Relaxed structures from a DFT study of an O vacancy near the interface of HfO2/SiO2 on Si(001)

They can include metastable forms and reference structures, such as a clean host or a free molecule. Learned potentials proposed many of the starting structures, and made any amorphous part.

A periodic cell (H4Hf33O129Si122, charge +1, net moment 1 μB), relaxed in r2SCAN:
288
Lattice="10.8885 0 0 0 10.8885 0 1.0762 -0.3654 37.9438" pbc="T T T"
O 2.845 2.75 0.12
O 8.319 8.124 0.167
Si 9.452 9.291 0.249
Si 4.028 3.873 0.267
Si 1.589 1.752 0.424
Si 2.007 7.078 0.39
Si 4.108 9.408 0.394
Si 7.198 6.989 0.485
Si 7.515 1.816 0.563
Si 9.189 3.6 0.587
Si 0.245 8.185 1.532
Si 2.839 0.075 1.597
Si 5.679 2.811 1.633
Si 8.495 0.045 1.708
Si 3.044 5.488 1.712
Si 5.642 8.226 1.726
Si 0.108 2.8 1.849
Si 8.321 5.41 1.777
Si 4.283 1.406 2.958
Si 9.794 6.824 2.981
Si 1.542 9.563 2.983
Si 7.044 9.6 3.034
Si 6.939 4.132 3.137
Si 1.575 4.189 3.061
Si 4.36 6.832 3.113
Si 9.798 1.323 3.182
Si 5.646 0.062 4.367
Si 8.364 2.74 4.421
Si 2.947 2.771 4.36
Si 0.232 5.528 4.425
Si 2.93 8.222 4.364
Si 8.421 8.2 4.354
Si 0.279 -0.015 4.477
Si 5.669 5.5 4.516
Si 4.303 9.575 5.742
Si 1.627 1.407 5.773
Si 7 1.399 5.763
Si 4.274 4.116 5.781
Si 9.752 4.127 5.753
Si 1.59 6.884 5.764
Si 7.079 6.87 5.788
Si 9.758 9.535 5.774
Si 8.391 0.041 7.089
Si 2.975 0.053 7.141
Si 0.237 2.769 7.11
Si 5.662 2.77 7.119
Si 2.94 5.515 7.11
Si 8.419 5.488 7.144
Si 0.232 8.203 7.143
Si 5.685 8.229 7.116
Si 4.341 1.415 8.498
Si 9.742 1.406 8.459
Si 7.027 4.122 8.48
Si 1.592 4.158 8.459
Si 4.323 6.848 8.476
Si 9.773 6.851 8.512
Si 1.597 9.568 8.486
Si 7.058 9.588 8.471
Si 11.085 0.027 9.811
Si 5.731 0.065 9.836
Si 2.986 2.83 9.802
Si 8.377 2.754 9.84
Si 5.685 5.489 9.845
Si 2.983 8.221 9.844
Si 8.399 8.227 9.847
Si 11.136 5.491 9.85
Si 1.596 1.435 11.044
Si 4.351 4.138 11.244
Si 9.727 4.145 11.166
Si 1.615 6.857 11.2
Si 7.033 6.868 11.198
Si 4.403 9.579 11.172
Si 9.728 9.588 11.243
Si 7.051 1.397 11.266
Si 3.028 0.154 12.352
Si 11.099 2.717 12.404
Si 11.138 8.227 12.545
Si 5.706 2.766 12.64
Si 3 5.539 12.577
Si 8.405 5.537 12.551
Si 5.729 8.224 12.616
Si 8.351 0.008 12.683
Si 1.573 4.075 13.708
Si 1.72 9.67 13.658
Si 4.306 1.355 13.934
Si 9.808 1.397 13.887
Si 9.785 6.893 13.946
Si 7.076 4.173 13.963
Si 4.301 6.933 14.007
Si 7.035 9.529 14.164
Si 0.58 0.231 15.061
Si 2.639 2.541 15.083
Si 11.005 5.254 15.058
Si 3.29 8.774 15.132
Si 8.786 3.064 15.157
Si 5.098 10.418 15.228
Si 5.923 5.787 15.254
Si 8.275 7.901 15.492
O 1.582 1.404 15.634
O 9.898 4.17 15.666
O 7.093 6.809 15.762
H 0.905 5.857 16.158
O 3.084 3.377 16.413
O 11.118 10.179 16.374
O 8.222 2.361 16.523
H 5.347 -0.056 16.642
O 2.423 8.559 16.552
O 5.247 5.326 16.67
O 8.876 8.112 17.039
Si 1.245 9.356 17.346
Si 8.052 2.836 18.047
Si 2.71 3.448 17.979
O 10.134 5.99 18.043
Si 5.439 4.715 18.129
O 6.651 3.646 18.151
O 1.225 4.102 18.192
Si 9.823 7.562 18.238
O 11.228 8.353 18.235
O 1.982 10.368 18.35
O 9.427 3.553 18.546
O 2.787 1.96 18.578
O 3.968 4.254 18.645
Si 10.658 4.611 18.727
O 7.812 1.545 18.956
Si 2.081 0.739 19.327
O 5.977 5.791 19.252
O 9.124 7.759 19.744
O 6.972 10.077 19.693
O 0.599 1.308 19.766
Si 7.721 0.547 20.182
O 10.831 4.912 20.311
O 2.855 0.249 20.651
O 9.253 0.246 20.676
Si 6.465 5.318 20.737
Hf 6.138 8.738 20.808
O 7.93 4.666 20.901
Si 10.558 1.109 21.048
Si 9.243 8.008 21.347
O 5.448 4.308 21.442
O 6.949 1.112 21.48
O 3.413 2.759 21.464
O 6.324 6.771 21.489
O 3.057 5.445 21.702
Hf 9.672 4.568 21.822
O 10.133 2.494 21.861
O 7.824 8.698 21.922
O 10.435 8.894 21.857
Si 3.97 4.124 22.032
O 5.112 9.534 22.144
O 11.448 0.412 22.26
O 9.17 6.628 22.28
O 1.955 7.831 22.31
Hf 2.875 1.105 22.417
Si 2.115 6.312 22.707
O 0.751 5.378 23.048
Hf 0.868 9.28 23.263
Hf 6.72 0.996 23.418
O 1.629 2.396 23.4
Hf 7.231 7.135 23.424
O 2.698 10.203 23.561
O 4.622 1.157 23.661
O 3.983 4.059 23.709
Hf 10.588 1.669 23.934
O 9.262 4.46 23.916
O 6.749 5.263 23.897
O 8.552 1.848 23.996
O 5.403 7.564 24.142
O 2.869 6.232 24.198
Hf 4.563 9.485 24.175
O 6.629 10.081 24.396
Hf 1.928 4.04 24.579
O 10.791 -0.199 24.676
O 11.407 7.818 24.67
Hf 10.187 6.101 24.778
O 8.554 7.478 24.848
Hf 7.57 3.554 24.898
Hf 4.91 5.688 24.993
O 11.137 2.958 25.363
O 6.612 1.592 25.531
Hf 4.582 2.089 25.678
O 3.396 8.641 25.725
O 5.563 3.893 25.841
O 0.967 5.425 25.777
O 4.691 -0.218 25.872
O 2.775 2.984 25.985
Hf 2.042 7.177 26.112
O 6.508 6.264 26.384
O 3.651 5.824 26.531
O 8.616 9.683 26.471
Hf 6.806 10.604 26.527
O 9.459 5.912 26.589
O 1.565 0.668 26.77
Hf 10.511 10.36 26.753
O 7.876 3.649 26.888
Hf 8.156 7.548 26.906
O 1.214 9.019 26.95
O 9.958 1.365 27.064
Hf 3 10.28 27.058
Hf 0.946 2.593 27.333
O 4.33 1.358 27.53
O 6.432 8.827 27.502
Hf 6.474 4.879 27.896
O 9.908 7.791 28.042
O 7.146 1.002 28.08
O 10.3 3.809 28.205
O 1.986 6.896 28.165
Hf 8.756 2.371 28.326
O 2.178 3.768 28.412
O 4.865 3.819 28.567
Hf 3.407 5.436 28.628
O 7.917 6.12 28.638
Hf 9.852 5.731 28.805
O 10.569 10.252 28.832
O 5.159 6.48 28.867
O 2.722 9.649 28.947
Hf 11.624 8.409 29.019
Hf 5.484 1.852 29.157
O 0.932 1.755 29.335
O 7.233 3.352 29.384
Hf 5.719 8.386 29.39
O 5.297 10.501 29.583
O 3.691 1.498 30.058
O 10.999 6.81 30.123
O 9.224 1.788 30.216
Hf 2.298 2.928 30.288
O 7.354 8.255 30.341
O 2.874 5.045 30.474
Hf 10.813 0.408 30.58
Hf 3.561 10.363 30.605
O 9.461 4.604 30.742
O 4.418 8.513 30.947
O 11.682 9.283 30.892
O 5.769 2.486 31.247
Hf 7.831 3.177 31.388
O 1.836 0.791 31.636
O 0.96 3.63 31.675
Si 7.653 8.359 31.931
Si 10.489 4.453 31.979
O 7.009 4.867 32.076
O 3.398 3.311 32.168
O 9.108 7.774 32.185
Hf 11.096 7.802 32.182
O 9.807 0.033 32.269
O 2.343 7.156 32.265
O 7.395 9.889 32.364
Si 4.758 2.53 32.529
Hf 2.438 5.13 32.537
O 7.74 1.641 32.604
O 11.162 5.755 32.653
O 6.444 7.52 32.712
O 3.094 9.775 32.724
Si 8.345 0.193 32.943
O 4.18 1.027 32.858
Si 2.647 0.417 33.029
O 4.665 5.892 32.984
Hf 3.999 7.9 32.982
O 9.669 3.549 33.076
Si 6.321 5.881 33.098
O 5.399 3.234 33.849
O 11.136 8.693 33.931
O 1.852 0.743 34.353
O 2.368 5.186 34.483
O 7.144 5.809 34.503
O 8.218 0.049 34.566
Si 9.915 3.415 34.742
O 3.354 7.605 34.832
O 11.446 2.858 35.062
O 9.205 7.455 35.232
O 3.433 2.511 35.32
O 8.71 2.5 35.266
O 9.59 4.899 35.278
Si 5.064 2.759 35.39
Si 10.695 8.135 35.379
Si 1.898 1.942 35.462
Si 8.437 6.046 35.476
Si 2.383 6.454 35.488
Si 7.758 1.217 35.587
O 6.141 1.525 35.557
O 11.764 6.983 35.757
O 5.406 3.804 36.593
O 10.763 9.246 36.586
O 1.821 1.274 36.932
O 2.829 5.901 36.942
O 7.827 5.998 36.978
O 8.137 0.766 37.078
H 5.828 9.607 37.121
H 10.752 3.654 37.2
O 4.103 7.903 37.865

A periodic cell (H4Hf33O129Si122, charge +2), relaxed in HSE06:
288
Lattice="10.8885 0 0 0 10.8885 0 1.0762 -0.3654 37.9438" pbc="T T T"
O 2.843 2.732 0.12
O 8.32 8.111 0.181
Si 4.018 3.857 0.286
Si 9.445 9.28 0.281
Si 1.589 1.739 0.436
Si 1.999 7.079 0.416
Si 4.099 9.401 0.419
Si 7.194 6.985 0.506
Si 7.503 1.809 0.599
Si 9.171 3.584 0.62
Si 2.831 0.067 1.618
Si 0.236 8.176 1.558
Si 8.48 0.03 1.729
Si 5.664 2.8 1.658
Si 3.032 5.475 1.723
Si 5.633 8.216 1.743
Si 8.31 5.402 1.796
Si 0.102 2.785 1.857
Si 4.271 1.395 2.977
Si 9.785 6.812 2.997
Si 1.533 9.555 3.001
Si 1.564 4.176 3.071
Si 4.353 6.816 3.124
Si 7.033 9.586 3.052
Si 9.791 1.31 3.192
Si 6.928 4.123 3.152
Si 5.635 0.049 4.378
Si 8.356 2.728 4.423
Si 2.935 2.76 4.371
Si 0.223 5.514 4.433
Si 2.922 8.209 4.371
Si 8.411 8.186 4.365
Si 0.269 -0.027 4.49
Si 5.658 5.488 4.529
Si 4.293 9.562 5.748
Si 1.618 1.395 5.781
Si 6.992 1.387 5.765
Si 4.264 4.103 5.788
Si 9.742 4.112 5.757
Si 1.582 6.871 5.767
Si 7.07 6.857 5.796
Si 9.748 9.522 5.782
Si 2.966 0.039 7.142
Si 8.381 0.029 7.089
Si 0.226 2.756 7.112
Si 5.653 2.755 7.119
Si 2.93 5.503 7.111
Si 8.41 5.473 7.146
Si 0.224 8.188 7.144
Si 5.675 8.216 7.118
Si 4.333 1.401 8.497
Si 9.732 1.392 8.456
Si 1.583 4.145 8.456
Si 7.018 4.107 8.476
Si 4.313 6.836 8.473
Si 9.766 6.836 8.509
Si 1.589 9.554 8.483
Si 7.049 9.575 8.467
Si 11.076 0.012 9.802
Si 5.723 0.05 9.831
Si 8.368 2.739 9.833
Si 2.976 2.816 9.794
Si 5.675 5.474 9.835
Si 11.129 5.476 9.844
Si 2.975 8.209 9.838
Si 8.391 8.214 9.837
Si 1.586 1.42 11.032
Si 4.342 4.125 11.232
Si 9.72 4.128 11.153
Si 1.607 6.844 11.191
Si 7.023 6.854 11.181
Si 4.395 9.564 11.164
Si 9.721 9.573 11.232
Si 7.044 1.381 11.257
Si 3.019 0.14 12.338
Si 11.087 2.699 12.39
Si 8.397 5.524 12.526
Si 11.129 8.212 12.531
Si 5.696 2.752 12.621
Si 2.994 5.526 12.562
Si 5.723 8.207 12.6
Si 8.345 -0.008 12.669
Si 1.713 9.653 13.643
Si 1.562 4.062 13.684
Si 4.299 1.342 13.913
Si 9.8 1.378 13.876
Si 7.071 4.161 13.934
Si 9.772 6.874 13.923
Si 4.298 6.917 13.991
Si 7.029 9.509 14.14
Si 0.581 0.219 15.044
Si 10.987 5.233 15.03
Si 2.63 2.529 15.053
Si 8.772 3.051 15.132
Si 3.295 8.763 15.105
Si 5.926 5.772 15.23
Si 5.096 10.403 15.196
Si 8.264 7.882 15.468
O 1.578 1.395 15.609
O 9.883 4.152 15.645
O 7.083 6.796 15.756
H 0.876 5.831 16.141
O 3.059 3.365 16.393
O 11.138 10.182 16.375
O 8.197 2.368 16.509
O 2.444 8.56 16.541
H 5.345 -0.081 16.614
O 5.264 5.283 16.649
O 8.876 8.093 17.021
Si 1.261 9.343 17.326
Si 8.041 2.825 18.03
Si 2.697 3.432 17.952
Si 5.427 4.686 18.107
O 10.132 5.981 18.054
O 6.639 3.621 18.188
O 1.216 4.084 18.204
Si 9.832 7.556 18.209
O 11.238 8.335 18.208
O 1.987 10.33 18.372
O 9.41 3.543 18.545
O 2.78 1.945 18.561
O 3.955 4.233 18.624
Si 10.647 4.595 18.712
O 7.82 1.528 18.947
O 5.943 5.766 19.246
Si 2.088 0.722 19.306
O 9.147 7.768 19.733
O 6.977 10.059 19.701
O 0.61 1.288 19.764
Si 7.733 0.534 20.166
O 10.8 4.884 20.309
O 2.87 0.264 20.645
O 9.26 0.236 20.676
Si 6.434 5.302 20.718
Hf 6.132 8.739 20.811
O 7.895 4.654 20.919
Si 10.566 1.098 21.033
Si 9.248 7.998 21.328
O 6.969 1.078 21.483
O 3.365 2.794 21.472
O 5.436 4.3 21.468
O 6.305 6.761 21.472
O 3.067 5.484 21.716
Hf 9.643 4.553 21.801
O 10.142 2.48 21.855
O 7.821 8.667 21.916
O 10.425 8.87 21.894
Si 3.948 4.145 22.031
O 5.178 9.583 22.187
O 11.447 0.406 22.258
O 9.167 6.611 22.258
O 1.978 7.861 22.339
Hf 2.882 1.115 22.396
Si 2.132 6.342 22.728
O 0.775 5.402 23.067
Hf 0.865 9.304 23.266
Hf 6.713 0.839 23.402
O 1.615 2.376 23.411
Hf 7.254 7.068 23.394
O 4.675 1.211 23.606
O 2.722 10.22 23.571
O 3.964 4.066 23.711
Hf 10.568 1.69 23.908
O 8.476 1.922 23.913
O 9.266 4.487 23.939
O 6.744 5.202 23.909
O 5.431 7.538 24.127
O 2.89 6.257 24.213
Hf 4.546 9.441 24.188
O 6.657 10.037 24.414
Hf 1.903 4.043 24.561
O 10.767 -0.167 24.67
O 11.423 7.842 24.685
Hf 10.211 6.127 24.774
O 8.55 7.467 24.83
Hf 7.607 3.59 24.998
Hf 4.912 5.686 25.007
O 6.587 1.68 25.345
O 11.122 2.964 25.351
Hf 4.547 2.103 25.671
O 4.702 -0.195 25.831
O 5.572 3.879 25.825
O 0.981 5.436 25.776
O 3.424 8.646 25.758
O 2.762 2.998 25.974
Hf 2.054 7.185 26.124
O 6.529 6.254 26.39
O 3.667 5.841 26.545
O 8.619 9.711 26.475
O 9.482 5.947 26.587
Hf 6.806 10.607 26.55
O 1.574 0.682 26.775
Hf 10.529 10.388 26.764
O 7.924 3.712 26.898
Hf 8.185 7.56 26.898
O 1.238 9.045 26.956
O 9.962 1.391 27.073
Hf 3.011 10.298 27.073
Hf 0.95 2.607 27.339
O 4.357 1.364 27.506
O 6.44 8.862 27.495
O 7.142 1.083 27.994
Hf 6.476 4.948 27.963
O 9.926 7.816 28.037
O 10.31 3.836 28.209
O 2.003 6.918 28.167
Hf 8.794 2.401 28.365
O 2.187 3.782 28.41
O 4.877 3.841 28.569
Hf 3.402 5.446 28.639
O 7.939 6.173 28.644
Hf 9.873 5.761 28.823
O 10.586 10.272 28.826
O 5.18 6.491 28.874
Hf 11.636 8.434 29.029
O 2.743 9.687 28.963
Hf 5.493 1.893 29.159
O 0.923 1.783 29.335
O 7.25 3.38 29.383
Hf 5.731 8.417 29.41
O 5.328 10.535 29.567
O 3.7 1.531 30.028
O 11.019 6.826 30.111
O 9.216 1.786 30.219
Hf 2.294 2.947 30.3
O 7.36 8.291 30.352
O 2.871 5.048 30.473
Hf 10.825 0.412 30.598
Hf 3.602 10.409 30.622
O 9.48 4.61 30.751
O 11.654 9.297 30.896
O 4.444 8.555 30.95
O 5.78 2.501 31.243
Hf 7.839 3.198 31.422
O 1.848 0.801 31.619
O 0.971 3.641 31.691
Si 7.672 8.376 31.944
Si 10.502 4.465 31.997
O 7.009 4.881 32.088
O 3.411 3.327 32.155
O 9.124 7.784 32.169
Hf 11.107 7.82 32.216
O 9.817 0.064 32.276
O 2.361 7.172 32.27
O 7.42 9.902 32.377
Si 4.764 2.539 32.527
O 7.749 1.65 32.603
Hf 2.455 5.148 32.557
O 11.181 5.77 32.645
O 6.463 7.535 32.713
O 3.092 9.79 32.712
O 4.179 1.026 32.8
Si 8.358 0.211 32.962
Si 2.646 0.429 33.025
O 4.681 5.921 32.991
Hf 4.007 7.918 33.01
O 9.676 3.568 33.087
Si 6.335 5.903 33.115
O 5.394 3.222 33.853
O 11.12 8.709 33.95
O 1.853 0.761 34.339
O 2.385 5.213 34.488
O 7.154 5.827 34.511
O 8.229 0.063 34.575
Si 9.923 3.421 34.766
O 3.364 7.62 34.839
O 11.455 2.865 35.069
O 9.212 7.456 35.24
O 3.438 2.499 35.309
O 8.72 2.499 35.261
O 9.587 4.903 35.286
Si 5.066 2.749 35.405
Si 10.692 8.146 35.406
O 6.151 1.523 35.547
Si 1.902 1.941 35.476
Si 8.441 6.054 35.5
Si 2.392 6.472 35.507
Si 7.766 1.224 35.607
O 11.773 6.997 35.741
O 5.403 3.785 36.607
O 10.764 9.24 36.615
O 1.831 1.261 36.931
O 2.824 5.918 36.954
O 7.827 6.003 36.99
O 8.137 0.785 37.094
H 5.815 9.599 37.142
H 10.706 3.62 37.216
O 4.09 7.902 37.889

A periodic cell (H4Hf33O129Si122, charge +2), relaxed in HSE06:
288
Lattice="10.8885 0 0 0 10.8885 0 1.0762 -0.3654 37.9438" pbc="T T T"
O 2.85 2.719 0.126
O 8.322 8.095 0.187
Si 4.032 3.838 0.286
Si 9.457 9.255 0.287
Si 1.599 1.722 0.441
Si 2.009 7.059 0.412
Si 4.103 9.388 0.43
Si 7.199 6.966 0.508
Si 7.512 1.788 0.607
Si 9.176 3.567 0.628
Si 2.835 0.052 1.632
Si 0.244 8.152 1.567
Si 8.491 0.011 1.737
Si 5.671 2.781 1.666
Si 3.041 5.458 1.725
Si 5.637 8.199 1.749
Si 8.312 5.386 1.806
Si 0.108 2.767 1.863
Si 4.273 1.384 2.991
Si 9.786 6.797 3.01
Si 1.534 9.54 3.014
Si 1.568 4.164 3.077
Si 4.353 6.805 3.133
Si 7.036 9.572 3.06
Si 9.794 1.297 3.203
Si 6.928 4.109 3.164
Si 5.638 0.037 4.391
Si 8.357 2.716 4.439
Si 2.935 2.751 4.385
Si 0.225 5.5 4.446
Si 2.924 8.197 4.386
Si 8.412 8.175 4.379
Si 0.269 -0.039 4.505
Si 5.657 5.478 4.541
Si 1.616 1.388 5.796
Si 6.99 1.378 5.784
Si 4.26 4.098 5.805
Si 9.742 4.104 5.775
Si 7.067 6.849 5.811
Si 1.579 6.862 5.784
Si 9.744 9.513 5.799
Si 4.293 9.555 5.765
Si 8.377 0.02 7.112
Si 0.225 2.749 7.133
Si 5.648 2.751 7.137
Si 2.925 5.496 7.134
Si 5.674 8.211 7.138
Si 2.965 0.036 7.16
Si 8.407 5.467 7.164
Si 0.221 8.181 7.162
Si 4.324 1.404 8.52
Si 9.728 1.386 8.478
Si 1.575 4.141 8.484
Si 7.012 4.103 8.496
Si 4.308 6.834 8.494
Si 9.759 6.833 8.532
Si 1.583 9.553 8.5
Si 7.042 9.571 8.497
Si 11.072 0.008 9.827
Si 2.965 2.814 9.83
Si 5.716 0.058 9.855
Si 8.361 2.736 9.854
Si 5.668 5.474 9.856
Si 11.117 5.473 9.874
Si 2.969 8.212 9.858
Si 8.387 8.21 9.87
Si 1.567 1.419 11.071
Si 9.703 4.123 11.186
Si 7.014 6.849 11.211
Si 1.597 6.851 11.21
Si 4.379 9.58 11.184
Si 7.04 1.386 11.287
Si 4.335 4.131 11.26
Si 9.719 9.574 11.265
Si 3 0.142 12.381
Si 11.062 2.695 12.435
Si 2.98 5.54 12.582
Si 8.376 5.51 12.568
Si 5.715 8.228 12.607
Si 11.125 8.212 12.568
Si 8.346 -0.002 12.702
Si 5.694 2.762 12.652
Si 1.545 4.073 13.701
Si 1.695 9.659 13.7
Si 4.293 1.359 13.938
Si 9.778 1.381 13.949
Si 9.762 6.862 13.947
Si 7.048 4.161 14.002
Si 4.28 6.96 13.989
Si 7.029 9.511 14.159
Si 0.581 0.234 15.111
Si 2.625 2.557 15.073
Si 10.972 5.224 15.069
Si 3.309 8.803 15.149
Si 8.745 3.048 15.225
Si 5.885 5.82 15.237
Si 5.111 10.428 15.216
Si 8.263 7.874 15.487
O 1.583 1.421 15.635
O 9.875 4.145 15.708
O 7.076 6.797 15.786
H 0.878 5.825 16.167
O 3.018 3.418 16.41
O 11.185 10.241 16.481
H 5.363 -0.055 16.632
O 8.191 2.394 16.641
O 5.109 5.419 16.627
O 2.511 8.654 16.621
O 8.914 8.081 17.022
Si 1.302 9.38 17.418
Si 2.695 3.446 17.977
Si 7.958 2.981 18.111
O 6.675 3.949 18.108
Si 5.348 4.873 18.095
O 10.152 5.957 18.062
Si 9.869 7.54 18.207
O 11.283 8.302 18.212
O 1.204 4.054 18.294
O 2.834 1.937 18.53
O 3.941 4.267 18.639
O 1.963 10.323 18.558
O 9.377 3.557 18.693
Si 10.647 4.604 18.79
O 7.463 1.819 19.135
O 5.739 6.009 19.213
Si 2.165 0.776 19.389
O 6.991 10.048 19.395
O 9.207 7.748 19.734
O 0.757 1.423 19.923
Si 7.721 0.501 19.957
O 9.31 0.307 20.176
O 10.76 4.941 20.385
O 3.021 0.423 20.726
Si 6.277 5.674 20.686
O 7.721 4.963 20.795
Si 10.442 1.17 20.922
Hf 6.339 9.219 21.031
Si 9.401 7.969 21.313
O 3.223 3.162 21.429
O 6.253 7.161 21.42
O 7.042 0.459 21.467
O 5.349 4.663 21.528
O 9.875 2.513 21.682
Hf 9.399 4.554 21.686
O 3.123 5.966 21.654
O 10.714 8.686 21.796
O 8.072 8.79 21.936
Si 3.82 4.52 21.977
O 10.97 0.401 22.268
O 9.218 6.624 22.296
Hf 2.967 1.429 22.395
O 2.342 8.33 22.601
O 5.259 9.868 22.569
Si 2.308 6.712 22.84
O 1.392 2.469 23.212
O 1.039 5.728 23.166
Hf 0.74 9.555 23.321
Hf 7.312 7.247 23.403
Hf 6.576 0.672 23.472
O 4.675 1.645 23.497
O 3.697 4.456 23.643
O 2.512 10.59 23.617
Hf 10.364 1.786 23.82
O 8.287 2.02 23.767
O 9.454 4.439 23.801
O 6.893 5.356 23.873
Hf 3.986 9.105 24.021
O 5.563 7.671 24.212
O 3.184 6.871 24.256
Hf 1.778 4.006 24.502
O 7.194 10.106 24.535
Hf 10.251 6.215 24.65
O 10.636 -0.044 24.711
O 11.434 7.977 24.688
O 8.614 7.548 24.833
Hf 7.542 3.612 24.944
Hf 4.981 5.796 25.02
O 4.653 -0.221 25.371
O 6.582 1.612 25.399
O 11.081 2.908 25.355
O 5.539 3.845 25.454
Hf 4.563 2.04 25.586
O 1.037 5.49 25.691
O 2.767 2.945 25.838
O 3.449 8.678 25.96
Hf 2.044 7.223 26.181
O 6.561 6.181 26.426
O 3.679 5.83 26.512
O 9.516 5.939 26.47
Hf 6.824 10.555 26.49
O 8.666 9.633 26.687
O 1.607 0.661 26.805
Hf 10.55 10.371 26.797
O 7.863 3.675 26.865
Hf 8.271 7.522 26.917
O 1.234 9.031 27.01
O 9.998 1.368 27.137
Hf 3.122 10.356 27.076
Hf 0.944 2.56 27.318
O 4.506 1.077 27.404
O 6.364 8.837 27.467
O 7.197 1.057 28.001
Hf 6.55 4.945 28.047
O 10.023 7.709 28.059
O 10.328 3.828 28.186
O 2.045 6.866 28.198
Hf 8.792 2.389 28.355
O 2.236 3.711 28.361
O 4.939 3.725 28.388
Hf 3.441 5.373 28.582
O 8.035 6.153 28.662
Hf 9.963 5.733 28.865
O 5.224 6.408 28.904
O 10.611 10.228 28.865
O 2.821 9.671 28.956
Hf 5.564 1.82 29.139
Hf 11.703 8.421 29.056
O 0.92 1.772 29.348
O 7.281 3.384 29.406
Hf 5.744 8.397 29.388
O 5.405 10.529 29.64
O 3.723 1.503 29.932
O 9.226 1.779 30.223
O 11.099 6.801 30.156
Hf 2.323 2.905 30.283
O 7.379 8.268 30.322
O 2.93 4.98 30.429
Hf 10.847 0.393 30.603
Hf 3.649 10.395 30.628
O 9.537 4.595 30.762
O 4.462 8.524 30.938
O 11.711 9.286 30.921
O 5.819 2.454 31.216
Hf 7.893 3.157 31.431
O 1.896 0.793 31.607
O 1.022 3.631 31.695
Si 7.705 8.349 31.914
Si 10.551 4.445 32.014
O 3.458 3.286 32.133
O 7.047 4.843 32.083
O 9.162 7.764 32.134
Hf 11.147 7.793 32.22
O 9.845 0.053 32.286
O 2.403 7.135 32.253
O 7.456 9.871 32.363
Si 4.809 2.501 32.507
Hf 2.511 5.116 32.538
O 7.766 1.618 32.62
O 11.222 5.746 32.675
O 6.502 7.502 32.687
O 3.12 9.763 32.712
O 4.22 0.986 32.767
Si 8.383 0.178 32.968
Si 2.68 0.404 33.017
O 4.718 5.89 32.971
Hf 4.042 7.891 32.993
O 9.715 3.534 33.086
Si 6.373 5.874 33.099
O 5.426 3.183 33.84
O 11.142 8.69 33.953
O 1.887 0.742 34.329
O 2.435 5.18 34.47
O 7.18 5.804 34.503
O 8.246 0.022 34.581
Si 9.951 3.388 34.768
O 3.399 7.589 34.823
O 11.484 2.84 35.073
O 9.241 7.423 35.24
O 3.468 2.469 35.303
O 8.752 2.458 35.257
O 9.602 4.868 35.288
Si 5.095 2.721 35.398
Si 10.722 8.114 35.405
O 6.177 1.495 35.544
Si 1.931 1.915 35.474
Si 8.463 6.025 35.5
Si 2.428 6.44 35.491
Si 7.791 1.19 35.608
O 11.806 6.961 35.72
O 5.424 3.755 36.604
O 10.792 9.2 36.622
O 1.854 1.237 36.928
O 2.852 5.898 36.946
O 7.844 5.981 36.988
O 8.154 0.762 37.1
H 10.709 3.603 37.224
H 5.818 9.591 37.155
O 4.092 7.893 37.894
